Relaxed structures from a DFT study of one Pd atom on free-standing pristine monolayer 1H-MoS2, at 4% biaxial tension

They can include metastable forms and reference structures, such as a clean host or a free molecule. Learned potentials proposed many of the starting structures, and made any amorphous part.

A slab (Mo27PdS54), relaxed in r2SCAN+rVV10:
82
Lattice="14.8468 8.5718 0 -14.8468 8.5718 0 0 0 17" pbc="T T F"
S 3.298 3.808 6.349
S 6.599 3.81 6.347
S -8.249 6.666 6.343
S -4.95 6.668 6.343
S -1.651 6.666 6.347
S 1.648 6.667 6.343
S 4.947 6.666 6.343
S -9.9 9.526 6.348
S -6.601 9.525 6.344
S -3.299 9.525 6.348
S -0.003 9.524 6.348
S 3.299 9.524 6.343
S 6.599 9.525 6.348
S 4.947 12.382 6.346
S 8.247 12.38 6.348
S 1.649 0.953 6.364
S -3.302 3.809 6.352
S 0 3.808 6.353
S -11.549 6.669 6.352
S 8.247 6.669 6.353
S 11.565 6.678 6.41
S 9.896 9.525 6.363
S 13.196 9.503 6.41
S -4.948 12.381 6.353
S -1.651 12.38 6.364
S 1.647 12.381 6.352
S -0.02 15.25 6.41
Mo -3.315 1.923 7.887
Mo 0.013 1.922 7.888
Mo 3.304 1.908 7.874
Mo -8.249 4.763 7.863
Mo -4.952 4.768 7.865
Mo -1.651 4.766 7.87
Mo 1.651 4.768 7.866
Mo 4.948 4.763 7.864
Mo 8.244 4.76 7.87
Mo -13.176 7.623 7.887
Mo -9.893 7.619 7.865
Mo -6.6 7.619 7.861
Mo -3.301 7.619 7.864
Mo 0 7.619 7.864
Mo 3.298 7.619 7.861
Mo 6.591 7.619 7.866
Mo 9.874 7.623 7.887
Mo 13.196 7.62 7.94
Mo -8.249 10.476 7.864
Mo -4.954 10.472 7.866
Mo -1.651 10.47 7.873
Mo 1.652 10.472 7.865
Mo 4.947 10.476 7.863
Mo 8.242 10.48 7.873
Mo -3.308 13.313 7.888
Mo 0.007 13.313 7.887
Mo 3.302 13.332 7.869
S 1.661 0.959 9.399
S -6.604 3.816 9.385
S -3.309 3.832 9.393
S 0.006 3.832 9.394
S 3.302 3.816 9.386
S 6.594 3.808 9.384
S -11.526 6.663 9.393
S -8.244 6.667 9.381
S -4.953 6.671 9.382
S -1.651 6.671 9.383
S 1.651 6.671 9.382
S 4.943 6.667 9.382
S 8.224 6.663 9.394
S -9.892 9.524 9.385
S -6.602 9.52 9.382
S -3.304 9.518 9.386
S 0.003 9.518 9.385
S 3.301 9.52 9.381
S 6.59 9.525 9.385
S 9.884 9.532 9.399
S -4.965 12.364 9.394
S -1.65 12.367 9.399
S 1.664 12.364 9.393
S 4.951 12.379 9.382
S -1.652 1.058 9.459
S 11.455 6.616 9.459
S 0.09 15.186 9.458
Pd 13.197 7.621 10.657

A slab (Mo27PdS54), relaxed in r2SCAN+rVV10:
82
Lattice="14.8468 8.5718 0 -14.8468 8.5718 0 0 0 17" pbc="T T F"
S -3.301 3.818 5.921
S 0.003 3.818 5.921
S 3.301 3.807 5.931
S -8.247 6.664 5.933
S -4.949 6.668 5.931
S -1.649 6.667 5.931
S 1.651 6.668 5.932
S 4.949 6.664 5.933
S 8.246 6.663 5.932
S -13.186 9.518 5.921
S -9.894 9.52 5.932
S -6.598 9.521 5.933
S -3.299 9.522 5.932
S 0.001 9.522 5.932
S 3.3 9.521 5.933
S 6.596 9.52 5.932
S 9.888 9.518 5.921
S 13.198 9.521 5.92
S -8.248 12.378 5.933
S -4.951 12.376 5.931
S -1.649 12.378 5.931
S 1.653 12.377 5.931
S 4.951 12.378 5.933
S 8.248 12.379 5.931
S -3.307 15.229 5.921
S 0.009 15.229 5.921
S 3.303 15.235 5.932
Mo 0.009 1.907 7.427
Mo -4.947 4.762 7.447
Mo -1.649 4.759 7.446
Mo 1.65 4.762 7.448
Mo 9.899 7.617 7.446
Mo -11.545 10.472 7.448
Mo 8.247 10.472 7.448
Mo 11.54 10.479 7.427
Mo -3.301 13.33 7.447
Mo 0.004 13.33 7.447
Mo -1.649 16.179 7.427
Mo 1.65 16.188 7.447
Mo 4.949 4.759 7.451
Mo -9.896 7.616 7.451
Mo -6.598 7.617 7.451
Mo -3.299 7.618 7.45
Mo 0.001 7.618 7.45
Mo 3.3 7.617 7.452
Mo 6.598 7.616 7.451
Mo -8.247 10.473 7.452
Mo -4.949 10.474 7.451
Mo -1.649 10.474 7.45
Mo 1.651 10.474 7.451
Mo 4.949 10.474 7.452
Mo -6.599 13.33 7.451
Mo 3.301 13.33 7.451
Mo 6.6 13.331 7.451
S 13.198 9.521 8.948
S 1.643 0.954 8.96
S -3.298 3.798 8.96
S 0 3.798 8.96
S 3.297 3.805 8.966
S -8.247 6.663 8.97
S -4.947 6.664 8.968
S -1.649 6.661 8.967
S 1.649 6.664 8.969
S 4.949 6.663 8.97
S 8.252 6.665 8.968
S -9.898 9.521 8.969
S -6.598 9.521 8.97
S -3.298 9.522 8.969
S 0 9.522 8.969
S 3.3 9.522 8.97
S 6.6 9.521 8.969
S 9.906 9.525 8.96
S -8.248 12.379 8.97
S -4.949 12.379 8.968
S -1.649 12.382 8.966
S 1.651 12.379 8.968
S 4.951 12.379 8.97
S 8.252 12.377 8.966
S -3.291 15.24 8.96
S -0.007 15.24 8.96
S 3.298 15.237 8.968
Pd 13.195 9.523 11.08

A slab (Mo27PdS54), relaxed in r2SCAN+rVV10:
82
Lattice="14.8468 8.5718 0 -14.8468 8.5718 0 0 0 17" pbc="T T F"
S -3.249 3.992 6.916
S 7.947 6.492 6.904
S -11.332 6.586 6.941
S -1.594 1.115 6.979
S 3.279 3.817 6.982
S 0.051 3.945 6.957
S 11.199 6.549 6.953
S -8.141 6.603 6.969
S 4.852 6.64 6.973
S -4.907 6.695 6.977
S 1.641 6.736 6.967
S -1.616 6.759 6.974
S 10.014 9.413 7.042
S -13.099 9.547 7.003
S -9.869 9.458 6.983
S -6.604 9.479 6.971
S 3.334 9.529 6.975
S 6.628 9.491 6.982
S -3.294 9.554 6.982
S 0.016 9.586 6.985
S -8.346 12.279 6.971
S -5.047 12.305 6.984
S 5.041 12.334 6.979
S 8.323 12.322 6.984
S -1.646 12.429 7
S 1.749 12.351 6.968
S 0.289 15.163 7.015
Mo 0.119 2.12 8.5
Mo -3.234 2.243 8.5
Mo -8.155 4.712 8.5
Mo 4.896 4.732 8.5
Mo -4.898 4.8 8.5
Mo -1.609 4.875 8.5
Mo 1.656 4.852 8.499
Mo 9.447 7.319 8.5
Mo -12.853 7.549 8.5
Mo -9.768 7.536 8.5
Mo -6.553 7.597 8.5
Mo 3.269 7.64 8.5
Mo 6.478 7.562 8.5
Mo -3.269 7.664 8.5
Mo 0.018 7.692 8.5
Mo 11.749 8.271 8.5
Mo -8.261 10.403 8.5
Mo -4.989 10.434 8.5
Mo 4.998 10.445 8.5
Mo 8.29 10.421 8.5
Mo -11.497 10.476 8.5
Mo -1.651 10.519 8.5
Mo 1.708 10.484 8.5
Mo -6.754 13.225 8.5
Mo 0.113 13.233 8.5
Mo -3.422 13.259 8.5
Mo 3.417 13.293 8.5
Pd -0.627 16.636 8.5
S -1.594 1.116 10.021
S 3.279 3.817 10.017
S 0.051 3.946 10.042
S 11.199 6.549 10.047
S -8.141 6.603 10.03
S 4.852 6.64 10.027
S -4.907 6.695 10.023
S 1.641 6.736 10.032
S -1.616 6.759 10.025
S 10.013 9.414 9.958
S -13.098 9.547 9.997
S -9.869 9.458 10.017
S -6.604 9.478 10.028
S 3.334 9.529 10.025
S 6.628 9.492 10.017
S -3.294 9.553 10.018
S 0.016 9.586 10.015
S -8.346 12.279 10.029
S -5.047 12.305 10.016
S 5.042 12.334 10.021
S 8.323 12.322 10.016
S -1.646 12.429 10
S 1.749 12.351 10.031
S 0.29 15.163 9.986
S -3.249 3.993 10.083
S 7.946 6.492 10.096
S -11.332 6.586 10.058

A slab (Mo27PdS54), relaxed in r2SCAN+rVV10:
82
Lattice="14.8468 8.5718 0 -14.8468 8.5718 0 0 0 17" pbc="T T F"
Pd -13.206 7.624 6.344
S 1.641 1.061 7.543
S -11.465 6.619 7.543
S -0.099 15.191 7.543
S -1.67 0.964 7.603
S -6.603 3.812 7.616
S -3.31 3.819 7.615
S -0.015 3.835 7.607
S 3.299 3.835 7.607
S 6.594 3.82 7.614
S -8.234 6.667 7.606
S -4.952 6.671 7.617
S -1.66 6.675 7.617
S 1.642 6.675 7.616
S 4.944 6.675 7.617
S 8.236 6.671 7.617
S 11.517 6.667 7.607
S -9.893 9.535 7.601
S -6.599 9.528 7.614
S -3.309 9.524 7.617
S -0.011 9.522 7.614
S 3.295 9.522 7.614
S 6.594 9.524 7.617
S 9.884 9.528 7.615
S -4.96 12.383 7.616
S -1.672 12.368 7.607
S 1.642 12.371 7.601
S 4.956 12.368 7.606
Mo -3.313 1.912 9.127
Mo -0.022 1.927 9.115
Mo 3.306 1.926 9.114
Mo -8.253 4.764 9.13
Mo -4.957 4.767 9.136
Mo -1.66 4.772 9.134
Mo 1.642 4.77 9.131
Mo 4.944 4.772 9.133
Mo 8.24 4.767 9.135
Mo -13.206 7.624 9.061
Mo -9.883 7.627 9.114
Mo -6.6 7.622 9.133
Mo -3.307 7.623 9.138
Mo -0.009 7.623 9.135
Mo 3.293 7.623 9.135
Mo 6.591 7.623 9.138
Mo 9.884 7.622 9.134
Mo 13.167 7.627 9.115
Mo -8.251 10.484 9.126
Mo -4.956 10.48 9.135
Mo -1.661 10.476 9.133
Mo 1.642 10.474 9.126
Mo 4.945 10.476 9.133
Mo 8.24 10.48 9.136
Mo -3.31 13.336 9.131
Mo -0.015 13.317 9.114
Mo 3.3 13.317 9.114
S -1.659 0.957 10.638
S -0.009 3.813 10.648
S 3.293 3.813 10.648
S -11.574 6.682 10.591
S -8.256 6.673 10.647
S 11.539 6.672 10.648
S -13.205 9.507 10.592
S -9.904 9.529 10.637
S -1.656 12.384 10.648
S 1.642 12.384 10.637
S 4.94 12.384 10.647
S 0.011 15.253 10.592
S -6.608 3.814 10.653
S -3.308 3.813 10.652
S 6.591 3.812 10.651
S -4.956 6.67 10.656
S -1.657 6.672 10.656
S 1.642 6.67 10.653
S 4.941 6.672 10.656
S 8.24 6.67 10.656
S -6.607 9.529 10.651
S -3.308 9.528 10.656
S -0.006 9.528 10.651
S 3.291 9.528 10.651
S 6.592 9.528 10.656
S 9.891 9.529 10.652
S -4.956 12.386 10.653

A slab (Mo27PdS54), relaxed in r2SCAN+rVV10:
82
Lattice="14.8468 8.5718 0 -14.8468 8.5718 0 0 0 17" pbc="T T F"
S -3.322 3.812 6.4
S 3.286 3.812 6.4
S 6.592 3.806 6.393
S -1.666 6.642 6.401
S 1.63 6.641 6.401
S -8.28 6.663 6.401
S -4.973 6.662 6.389
S 4.937 6.662 6.389
S 8.244 6.663 6.401
S -9.903 9.512 6.4
S -6.61 9.517 6.389
S -3.319 9.507 6.389
S -0.018 9.5 6.393
S 3.283 9.506 6.389
S 6.573 9.517 6.389
S 9.867 9.512 6.4
S -4.955 12.38 6.401
S -1.676 12.361 6.4
S 1.64 12.361 6.4
S 4.919 12.38 6.401
S 8.218 12.378 6.393
S 1.619 0.935 6.488
S -0.018 3.76 6.451
S 11.564 6.677 6.451
S 13.191 9.507 6.488
S -0.018 15.242 6.488
S 3.247 15.248 6.451
Mo 3.324 1.919 7.915
Mo -4.979 4.764 7.911
Mo -1.674 4.753 7.936
Mo 1.637 4.753 7.936
Mo 4.943 4.764 7.911
Mo 8.237 4.756 7.916
Mo -9.912 7.614 7.936
Mo -6.618 7.614 7.911
Mo -3.321 7.606 7.911
Mo -0.018 7.601 7.916
Mo 3.284 7.605 7.911
Mo 6.582 7.614 7.911
Mo 9.876 7.614 7.936
Mo -8.25 10.471 7.911
Mo -4.963 10.466 7.911
Mo -1.672 10.45 7.911
Mo 1.636 10.45 7.911
Mo 4.926 10.465 7.911
Mo 8.214 10.471 7.911
Mo 11.486 10.491 7.915
Mo -3.316 13.318 7.936
Mo -0.018 13.274 7.915
Mo 3.279 13.317 7.936
Mo 6.574 13.328 7.916
Mo -0.018 1.907 8.018
Mo 13.168 7.603 8.017
Mo 1.642 16.175 8.018
S -3.347 3.821 9.439
S 3.311 3.82 9.439
S 6.59 3.805 9.43
S -8.258 6.657 9.439
S -4.974 6.663 9.43
S -1.673 6.663 9.439
S 1.636 6.663 9.439
S 4.937 6.663 9.43
S 8.222 6.658 9.439
S -9.883 9.529 9.439
S -6.608 9.516 9.43
S -3.32 9.505 9.43
S -0.018 9.503 9.43
S 3.284 9.505 9.43
S 6.572 9.516 9.43
S 9.847 9.529 9.439
S -1.671 12.335 9.439
S 1.635 12.335 9.44
S -4.971 12.364 9.439
S 4.934 12.363 9.439
S 8.22 12.377 9.43
S 1.745 1.008 9.527
S -0.018 3.832 9.485
S 11.501 6.64 9.485
S 13.065 9.58 9.527
S -0.018 15.097 9.527
S 3.31 15.212 9.485
Pd 14.828 8.561 10.611
